Relaxed surfaces of Cu2Si3O7 (Cmc21)

Miller indices refer to the conventional cell with roughly a = 19.6 Å, b = 6.7 Å, c = 5.0 Å. A slab's termination, or an adsorbate's site, needn't be the most stable one. Unless it was free, the lattice is the bulk crystal's, which may come from another functional.

A (100) slab (8 Cu, 28 O and 12 Si atoms), relaxed in r2SCAN+rVV10+U:
48
Lattice="5.0504 0 0 0 6.6517 0 0 0 32.0806" pbc="T T F"
Cu 3.348 0.057 7.172
O 4.66 1.339 7.171
O 2.134 5.312 7.171
Cu 0.823 6.595 7.172
O 1.42 2.943 8.128
O 3.946 3.709 8.128
Si 4.942 2.454 8.31
Si 2.416 4.198 8.31
O 4.72 1.863 9.797
O 2.194 4.788 9.797
O 1.498 0.383 10.99
Si 5.015 0.894 11.042
Si 2.49 5.758 11.042
O 4.023 6.269 10.99
O 4.748 1.725 12.388
O 2.223 4.926 12.388
Si 4.971 2.421 13.824
Si 2.446 4.231 13.824
O 1.433 2.98 13.953
O 3.958 3.672 13.953
O 4.736 1.372 15.035
O 2.211 5.28 15.035
Cu 3.423 0.055 15.097
Cu 0.898 6.597 15.097
O 2.211 1.954 17.046
Cu 0.898 3.271 16.984
Cu 3.423 3.381 16.984
O 4.736 4.698 17.046
O 3.958 0.346 18.128
O 1.433 6.305 18.128
Si 2.446 0.905 18.257
Si 4.971 5.747 18.257
O 2.223 1.6 19.693
O 4.748 5.051 19.693
Si 2.49 2.432 21.038
Si 5.015 4.22 21.038
O 4.023 2.943 21.091
O 1.498 3.709 21.091
O 2.194 1.463 22.284
O 4.72 5.189 22.284
Si 2.416 0.872 23.771
Si 4.942 5.78 23.771
O 3.946 0.383 23.953
O 1.42 6.269 23.953
O 2.134 1.987 24.91
Cu 0.823 3.269 24.909
Cu 3.348 3.383 24.909
O 4.66 4.665 24.91

A (111) slab (12 Cu, 42 O and 18 Si atoms), relaxed in r2SCAN+rVV10+U with the first 24 atoms held:
72
Lattice="8.3518 0 0 -2.6488 10.1321 0 0 0 25.3418" pbc="T T F"
O 2.947 9.542 11.012
O 1.502 2.269 11.542
Cu 6.352 3.383 11.568
O 3.948 5.357 11.793
Cu 2.082 5.28 11.879
Si -0.757 6.54 11.946
O 0.245 5.286 12.145
O -0.105 7.927 12.444
Si 3.374 9.232 12.542
O 4.265 7.898 12.588
O 6.252 6.216 12.785
Si 4.644 6.356 12.858
O 2.544 0.34 12.959
Si 1.892 1.811 13.04
O 6.913 0.31 13.103
O 6.597 2.961 13.359
Cu 4.731 2.998 13.469
Si 0.432 9.046 13.461
O 2.051 9.047 13.453
O 2.894 2.89 13.711
O 0.549 1.783 13.94
Cu 0.649 4.866 13.921
Si 7.293 1.626 13.952
O 4.151 5.903 14.33
O 0.289 0.498 7.248
O 4.813 3.231 7.53
Cu 0.33 2.308 7.634
Cu 6.031 4.602 7.568
O -1.025 5.84 7.849
O 3.394 6.074 8.214
O -1.324 8.445 8.439
O 2.987 8.758 8.533
Si 2.467 7.265 8.615
Si -1.933 9.936 8.608
Si -0.717 7.018 8.848
O 0.934 7.186 8.918
Si 4.904 2.659 9.004
O 5.613 1.197 9.093
O 1.088 3.297 9.133
Cu -0.689 3.777 9.409
O 1.823 0.681 9.459
Si 3.542 9.918 9.549
O 5.134 9.823 9.649
O 3.529 2.62 9.882
O 5.831 3.755 9.866
Cu 3.828 5.576 9.94
Si 1.965 2.209 9.968
O -1.155 6.681 10.392
O -0.073 8.73 14.967
O 6.859 1.441 15.502
Cu 3.233 2.681 15.552
O 0.82 4.625 15.718
Cu -1.021 4.807 15.895
Si 4.333 5.934 15.93
O 4.497 7.528 16.337
O 5.575 5.051 16.392
Si 0.079 8.24 16.49
O 3.071 5.336 16.706
O 1.194 7.13 16.698
Si 1.47 5.504 16.939
Si 6.971 0.931 17.02
O -1.342 7.743 17.071
Si 4.058 0.688 17.237
O 5.46 9.907 17.154
O 5.535 0.138 17.29
O 3.712 2.204 17.306
Si 5.515 8.293 17.317
O 0.383 9.631 17.335
Cu 5.877 3.508 17.439
O 7.053 2.096 18.102
Cu -0.122 3.551 18.24
O 0.975 5.005 18.352

A (021) slab (16 Cu, 56 O and 24 Si atoms), relaxed in r2SCAN+rVV10+U with the first 37 atoms held:
96
Lattice="11.6268 0 0 5.3365 10.3298 0 0 0 25.1566" pbc="T T F"
O 7.072 4.984 10.436
O 9.289 6.335 10.436
Cu 4.161 0.867 11.033
Cu 14.283 7.031 11.033
O 5.664 9.792 11.011
Si 5.914 4.083 11.1
Si 10.622 6.95 11.1
Si 7.522 1.441 11.205
Si 12.23 4.308 11.205
O 9.051 1.735 11.622
O 6.58 2.697 11.594
O 11.268 3.085 11.622
O 11.547 5.721 11.594
O 6.92 0.141 11.956
O 13.661 4.247 11.956
Cu 3.031 2.724 12.323
Cu 13.152 8.887 12.323
O 5.277 4.836 12.381
O 10.244 7.861 12.381
Si 10.289 2.198 12.531
Si 5.603 9.892 12.625
O 3.913 1.162 12.849
O 14.135 7.387 12.849
O 11.084 0.892 13.062
O 4.878 8.587 13.213
O 7.095 9.937 13.213
Cu 6.753 0.303 13.811
O 9.76 3.065 13.789
Cu 13.594 4.469 13.811
Si 3.092 0.222 13.878
Si 15.347 7.685 13.878
Si 5.328 5.044 13.982
Si 10.036 7.911 13.982
O 6.857 5.337 14.399
O 4.386 6.299 14.372
O 9.074 6.688 14.399
O 9.354 9.324 14.372
O 2.319 3.565 7.393
O 12.732 9.905 7.393
O 9.107 1.648 7.639
O 11.32 2.995 7.639
Si 9.738 3.101 7.87
O 8.974 4.356 8.23
Si 8.192 0.515 8.373
Si 12.746 3.288 8.373
Cu 3.852 3.433 8.424
Cu 12.145 8.483 8.424
O 7.206 7.26 8.96
O 4.122 0.877 9.149
O 14.292 7.07 9.149
O 1.436 1.864 9.2
O 5.031 8.195 9.183
O 7.374 9.621 9.183
O 14.648 9.909 9.2
Si 2.526 0.753 9.299
Si 15.135 8.431 9.299
Cu 3.762 5.483 9.543
Cu 10.365 9.504 9.543
O 7.395 1.233 9.6
O 12.474 4.326 9.6
O 4.705 3.886 10.049
O 11.351 7.934 10.049
Si 6.451 8.5 9.991
Si 7.704 6.443 10.234
O 7.011 7.581 11.275
O 5.064 3.642 14.745
O 11.403 7.502 14.745
O 2.743 1.122 15.164
O 14.707 8.408 15.164
Si 8.024 5.917 15.287
Si 9.601 3.326 15.407
Cu 5.86 2.076 15.458
Cu 12.429 6.077 15.458
Cu 3.439 3.692 15.553
Cu 12.105 8.968 15.553
O 6.997 0.464 15.695
O 13.339 4.326 15.695
O 8.789 4.66 15.905
O 8.84 2.098 16.033
O 11.042 3.439 16.033
O 7.341 7.038 16.356
Si 6.539 8.355 16.696
Si 2.484 0.989 16.78
Si 14.944 8.577 16.78
Si 8.119 0.931 16.866
Si 12.41 3.543 16.866
O 4.999 8.319 16.896
O 7.278 9.706 16.896
O 1.261 1.992 17.08
O 14.614 10.124 17.08
O 3.729 1.215 17.675
O 14.172 7.574 17.675
Cu 5.515 1.361 17.892
Cu 13.223 6.055 17.892
O 7.323 1.355 18.152
O 12.398 4.446 18.152

A (112) slab (20 Cu, 70 O and 30 Si atoms), relaxed in r2SCAN+rVV10+U with the first 48 atoms held:
120
Lattice="10.4726 0 0 4.2248 13.5881 0 0 0 26.1017" pbc="T T F"
O 7.164 3.175 10.796
Si 8.631 3.856 10.795
Si 6.066 10.599 10.816
O 9.808 2.772 10.986
Cu 5.891 5.881 11.014
O 12.711 7.704 10.986
Cu 8.041 12.779 10.972
O 10.347 0.213 11.265
O 1.798 2.007 11.293
Si 3.386 2.231 11.446
O 4.176 0.848 11.727
Si 10.755 1.709 11.727
O 10.998 12.363 11.745
O 8.409 7.564 11.759
O 8.657 4.935 11.999
O 10.788 6.425 12.244
Cu 6.656 2.387 12.413
Si 12.303 6.94 12.353
Cu 8.806 9.285 12.371
O 6.04 10.649 12.431
Si 9.199 6.369 12.509
O 2.777 5.66 12.55
O 3.699 3.221 12.685
O 5.421 5.237 12.69
O 9.277 10.908 13.14
Si 10.744 11.589 13.139
Si 3.954 4.743 13.16
O 10.598 1.849 13.33
Cu 5.929 6.923 13.317
O 11.921 10.505 13.33
Cu 3.779 0.025 13.358
O 12.459 7.946 13.609
O 3.91 9.74 13.637
Si 5.498 9.964 13.79
O 6.297 1.708 14.103
O 8.886 6.508 14.089
O 6.288 8.58 14.072
Si 12.867 9.442 14.071
O 10.77 12.668 14.343
O 8.675 0.569 14.588
Si 10.191 1.085 14.697
Cu 6.694 3.429 14.715
O 3.928 4.793 14.776
Cu 8.768 10.119 14.757
Si 7.087 0.513 14.854
O 4.889 13.392 14.895
O 5.811 10.953 15.03
O 7.533 12.97 15.035
O 8.094 5.376 6.698
Cu 7.36 7.013 7.195
O 4.535 3.85 7.649
O 6.337 8.483 7.623
O 10.598 5.493 7.699
O 3.405 1.393 7.943
Si 8.982 5.394 7.975
O 1.978 3.573 8.288
Si 11.993 5.047 8.285
Cu 1.84 0.499 8.363
O 9.216 8.834 8.374
Si 3.584 2.903 8.466
Cu 5.414 5.195 8.485
O 4.407 13.445 8.625
Cu 4.716 0.332 8.741
O 11.877 8.638 8.724
O 2.372 6.189 8.901
O 3.988 8.208 8.937
Si 5.64 8.149 9.008
Si 10.515 9.42 9.01
O 10.63 13.44 9.337
O 8.867 4.639 9.36
O 6.162 6.634 9.392
Si 2.568 7.751 9.422
O 10.721 10.845 9.607
O 12.905 12.253 9.93
Cu 6.737 1.559 9.986
Cu 8.599 8.205 10.021
Si 3.983 12.768 9.98
O 3.862 2.965 10.078
Si 11.344 12.275 10.168
O 5.999 9.041 10.315
O 4.755 11.378 10.318
O 7.495 11.154 10.352
O 7.132 5.044 15.455
Si 8.559 5.742 15.505
Si 6.077 12.479 15.456
Cu 3.815 1.095 15.74
O 9.839 4.772 15.747
O 12.646 9.538 15.681
Cu 6.052 7.856 15.812
O 10.422 2.136 15.868
Si 3.361 4.128 16.173
O 1.767 3.975 16.306
O 6.822 0.478 16.419
O 4.157 2.773 16.521
O 8.531 9.687 16.507
Si 10.63 3.607 16.576
O 8.481 6.992 16.573
Si 12.151 8.825 17.045
O 10.69 8.259 17.124
O 6.04 12.438 17.117
O 3.849 5.292 17.264
Si 4.114 6.841 17.292
Si 9.028 8.332 17.297
O 2.759 7.673 17.413
Cu 9.194 11.246 17.392
Cu 5.688 2.456 17.609
O 5.474 7.536 17.562
Si 6.836 0.081 17.986
O 10.126 3.479 18.069
O 12.325 10.066 18.149
Si 13.152 11.389 18.235
O 12.587 12.828 18.192
Cu 8.542 2.567 18.354
O 4.224 11.161 18.443
Si 5.826 11.51 18.374
O 9.944 12.626 18.358
O 6.99 1.516 18.719
O 8.568 8.519 18.809
Cu 7.551 9.98 19.154
O 6.594 11.464 19.725

A (001) slab (12 Cu, 42 O and 18 Si atoms), relaxed in r2SCAN+rVV10+U with the first 29 atoms held:
72
Lattice="6.6517 0 0 3.3258 9.9305 0 0 0 29.9429" pbc="T T F"
Cu 6.711 4.005 12.12
Cu 3.385 5.925 12.12
O 3.686 2.908 12.683
O 7.012 7.023 12.683
O 6.256 0 12.772
O 1.366 3.947 13.437
O 4.692 5.984 13.437
O 1.784 1.298 13.465
O 5.11 8.632 13.465
Si 2.432 2.756 13.69
Si 5.758 7.174 13.69
Si 0.888 0 13.757
Cu 6.593 4.005 14.646
Cu 3.267 5.925 14.646
O 2.966 2.908 15.209
O 6.292 7.023 15.209
O 0.396 0 15.297
O 4.867 1.298 15.99
O 5.286 3.947 15.963
O 8.612 5.984 15.963
O 8.193 8.632 15.99
Si 4.22 2.756 16.215
Si 7.546 7.174 16.215
Si 5.764 0 16.282
Cu 6.711 4.005 17.171
Cu 3.385 5.925 17.171
O 3.686 2.908 17.734
O 7.012 7.023 17.734
O 6.256 0 17.822
O 3.89 2.746 7.689
O 7.216 7.185 7.689
Cu 4.534 4.432 7.854
Cu 7.86 5.498 7.854
O 1.331 3.717 8.221
O 4.657 6.213 8.221
O 1.86 1.293 8.471
O 5.186 8.637 8.471
Si 2.591 2.784 8.586
Si 5.917 7.147 8.586
Si 1.334 0 9.094
Cu 6.538 3.868 9.426
Cu 3.212 6.062 9.426
O 2.902 2.917 10.2
O 6.227 7.013 10.2
O 0.327 0 10.277
O 4.802 1.287 10.945
O 5.325 3.898 10.877
O 8.65 6.032 10.877
O 8.128 8.643 10.945
Si 4.194 2.78 11.155
Si 7.519 7.151 11.155
Si 5.67 0 11.281
O 1.779 1.294 18.391
O 5.105 8.636 18.391
O 1.357 3.946 18.515
O 4.683 5.984 18.515
Si 2.4 2.734 18.699
Si 5.726 7.197 18.699
Si 0.903 0 18.784
Cu 6.684 4.108 19.84
Cu 3.359 5.822 19.84
O 3.008 2.8 20.218
O 6.333 7.131 20.218
O 0.513 0 20.316
Si 4.507 2.724 20.756
Si 7.833 7.207 20.756
O 5.019 1.274 20.951
O 5.239 4.074 21
O 8.565 5.857 21
O 8.345 8.656 20.951
Si 6.007 0 21.494
O 6.401 0 22.955

A (011) slab (24 Cu, 84 O and 36 Si atoms), relaxed in r2SCAN+rVV10+U with the first 48 atoms held:
144
Lattice="8.3518 0 0 0 19.8609 0 0 0 25.1833" pbc="T T F"
Si 7.627 0 11.142
Si 3.406 2.756 11.092
Si 3.406 17.105 11.092
O 7.053 3.947 11.177
O 7.053 15.914 11.177
O 2.754 1.298 11.304
Cu 0.567 4.005 11.277
Cu 4.648 5.925 11.349
Cu 4.648 13.936 11.349
Cu 0.567 15.856 11.277
O 2.754 18.563 11.304
O 6.736 1.298 11.451
O 2.404 3.947 11.536
O 1.147 7.023 11.543
O 1.147 12.838 11.543
O 2.404 15.914 11.536
O 6.736 18.563 11.451
O 5.405 9.93 11.592
Si 6.357 2.756 12.022
O 4.749 2.908 11.979
O 4.749 16.953 11.979
Si 6.357 17.105 12.022
O 0.598 0 12.071
Si 2.216 0 12.08
Si 0.757 7.174 13.104
Si 0.757 12.687 13.104
O 4.404 5.984 13.188
Si 4.978 9.93 13.153
O 4.404 13.877 13.188
Cu 6.27 5.925 13.288
O 0.105 8.632 13.316
O 0.105 11.228 13.316
Cu 6.27 13.936 13.288
Cu 1.999 4.005 13.36
Cu 1.999 15.856 13.36
O 8.107 5.984 13.547
O 4.087 8.632 13.462
O 4.087 11.228 13.462
O 8.107 13.877 13.547
O 2.756 0 13.604
O 6.85 2.908 13.555
O 6.85 16.953 13.555
O 2.1 7.023 13.99
Si 3.708 7.174 14.034
Si 3.708 12.687 14.034
O 2.1 12.838 13.99
O 6.301 9.93 14.082
Si 7.919 9.93 14.091
O 4.217 3.864 6.986
O 4.217 15.997 6.986
Cu 5.323 5.332 7.152
Cu 5.323 14.529 7.152
O 8.214 1.331 7.358
O 7.578 3.981 7.434
O 7.578 15.88 7.434
O 8.214 18.529 7.358
O 3.692 1.323 7.495
O 6.441 6.819 7.547
O 6.441 13.042 7.547
O 3.692 18.538 7.495
O 2.548 9.93 7.615
Si 4.465 0 7.667
Cu 8.26 6.116 7.67
Cu 8.26 13.745 7.67
Si 0.253 2.845 7.785
O 1.809 3.038 7.835
O 1.809 16.823 7.835
Si 0.253 17.016 7.785
O 6.009 0 7.926
Si 3.448 2.939 7.955
Si 3.448 16.922 7.955
Si 7.646 0 8.059
O 1.283 6.058 9.081
Si 6.05 7.192 9.076
Si 1.996 9.93 9.059
Si 6.05 12.669 9.076
O 1.283 13.803 9.081
Cu 3.153 6.045 9.164
Cu 3.153 13.816 9.164
Cu 7.164 4.104 9.309
O 5.387 8.635 9.291
O 5.387 11.226 9.291
Cu 7.164 15.757 9.309
O 3.821 2.9 9.526
O 1.012 8.685 9.504
O 1.012 11.176 9.504
O 3.821 16.961 9.526
O 8.079 0 9.586
O 5.001 6.008 9.556
O 5.001 13.853 9.556
Si 0.634 7.239 10.011
Si 0.634 12.622 10.011
O 7.358 7.044 10.062
Si 4.812 9.93 10.058
O 7.358 12.817 10.062
O 3.215 9.93 10.212
Si 6.374 2.686 15.11
O 1.535 3.992 15.132
O 1.535 15.869 15.132
Si 6.374 17.175 15.11
Si 2.281 0 15.182
O 5.664 1.269 15.186
O 5.664 18.592 15.186
Cu 3.464 3.898 15.306
Cu 3.464 15.963 15.306
O 1.376 1.326 15.41
Cu 0.199 5.679 15.416
Cu 0.199 14.181 15.416
O 1.376 18.534 15.41
O 5.345 3.887 15.507
O 5.345 15.974 15.507
O 4.117 7.134 15.612
O 0.217 9.93 15.561
O 4.117 12.727 15.612
O 7.694 2.892 16.018
O 7.694 16.969 16.018
O 3.581 0 16.094
Si 0.962 2.733 16.116
Si 0.962 17.128 16.116
Si 5.231 0 16.163
Si 7.683 7.067 17.143
Si 0.319 9.93 17.137
Si 7.683 12.794 17.143
Si 4.498 7.016 17.161
Si 4.498 12.844 17.161
Cu 4.811 4.363 17.263
O 0.41 5.937 17.297
O 6.115 6.892 17.328
O 6.115 12.969 17.328
O 0.41 13.924 17.297
Cu 4.811 15.498 17.263
O 5.845 0 17.585
O 1.542 3.011 17.56
O 1.905 9.93 17.556
Si 3.458 9.93 17.641
O 1.542 16.85 17.56
O 8.028 8.567 17.696
O 8.028 11.294 17.696
Cu 2.484 4.553 17.813
O 4.208 8.579 17.753
O 4.208 11.282 17.753
Cu 2.484 15.308 17.813
O 3.786 5.934 18.064
O 3.786 13.926 18.064

A (312) slab (20 Cu, 70 O and 30 Si atoms), relaxed in r2SCAN+rVV10+U with the first 49 atoms held:
120
Lattice="11.6268 0 0 -5.9992 12.9033 0 0 0 26.778" pbc="T T F"
Cu 1.128 7.78 11.242
Si 4.011 9.607 11.186
Cu 4.161 1.222 11.281
O 5.169 10.725 11.26
Si -1.299 9.712 11.411
O 6.92 0.072 11.517
Si 5.894 12.101 11.654
Si 7.522 1.55 11.783
O 0.132 9.179 11.945
O -4.24 11.755 12.132
O 9.051 1.504 12.291
O 4.702 4.07 12.431
O 0.811 4.734 12.38
O 7.858 7.093 12.581
O -1.982 10.539 12.621
O 3.375 9.355 12.65
O 5.085 12.834 12.846
O 3.913 0.274 12.858
O 6.58 2.256 12.891
Cu 3.719 5.556 12.998
Si -2.908 11.796 13.037
Cu 0.754 11.901 13.038
O -0.359 2.535 13.163
Si 10.289 1.27 13.284
Si 5.914 3.633 13.409
Cu 3.031 1.806 13.465
O 7.072 4.751 13.484
Cu 0.065 8.152 13.505
Si 0.603 3.739 13.635
O 2.823 7.002 13.741
Si 7.797 6.127 13.878
Si 3.425 8.48 14.007
O 2.035 3.206 14.168
O -2.338 5.782 14.356
O 4.954 8.434 14.515
O -3.285 11.664 14.604
O 0.605 11 14.654
O 9.76 1.12 14.805
O -0.079 4.566 14.844
O 5.277 3.382 14.874
O 6.987 6.861 15.07
O -0.183 7.204 15.082
O 2.484 9.186 15.115
Cu -0.377 12.486 15.222
Si -1.005 5.822 15.261
Cu 2.656 5.928 15.262
O 7.171 9.465 15.387
Si 6.192 8.2 15.508
Si 1.817 10.563 15.633
O 2.95 12.083 7.259
O 11.389 0.219 7.901
O 6.882 2.72 7.932
O 3.408 3.643 7.917
Si 9.813 0.272 7.97
Cu 5.138 3.081 8.171
O -1.231 6.317 8.381
O 9.195 1.553 8.631
Cu 2.835 10.997 8.718
O -3.877 12.139 8.723
O 1.576 1.855 8.803
O 8.95 4.099 8.899
Si 1.04 0.345 8.955
Si 8.083 2.748 8.957
Cu 0.396 6.89 9.05
Si 2.79 2.85 9.159
O 5.001 5.881 9.224
Si -1.625 5.197 9.437
Cu -2.33 11.661 9.512
O 4.183 2.152 9.717
O -0.306 4.401 10.034
Si 5.59 7.048 10.073
O 7.141 7.351 10.117
O 2.773 10.003 10.242
O -0.906 10.734 10.218
O 0.286 0.219 10.418
O 2.255 3.75 10.418
O 1.681 6.264 10.372
O 7.53 2.48 10.466
Cu 1.086 11.184 10.553
Cu 4.758 4.816 10.723
O 4.711 8.226 10.656
Si 1.076 4.8 10.778
O -2.353 5.868 10.77
O -2.306 8.541 10.936
Si -3.164 7.201 11.084
Cu 3.256 0.986 15.82
Si -3.378 10.588 15.823
O 2.898 11.756 15.759
Si 9.536 0.239 16.115
O 5.083 1.113 16.197
Cu 1.598 3.137 16.248
O 1.404 1.218 16.267
Si 5.225 2.71 16.337
O -1.925 10.2 16.303
Cu 0.112 8.623 16.384
O 2.165 4.89 16.667
Si -5.176 12.766 16.713
O -1.521 5.688 16.775
O -4.316 11.482 16.941
O 4.895 12.732 16.938
O 6.735 3.017 16.985
O 8.685 1.186 17.149
O 5.957 7.872 17.128
O 1.328 10.03 17.096
Si 8.177 2.658 17.393
O 4.202 3.361 17.381
O 4.27 5.897 17.837
Cu 2.761 8.823 17.786
Cu -2.388 9.221 17.791
Si 3.226 4.638 17.874
O 9.102 3.694 18.057
Si -2.163 5.377 18.218
Si 4.509 7.456 18.223
O 7.949 6.049 18.295
Si 7.115 7.431 18.583
O -3.567 8.596 19.01
O 2.42 4.398 19.214
Cu 0.646 4.953 19.241
O -1.135 5.513 19.385
O 5.706 7.321 19.391
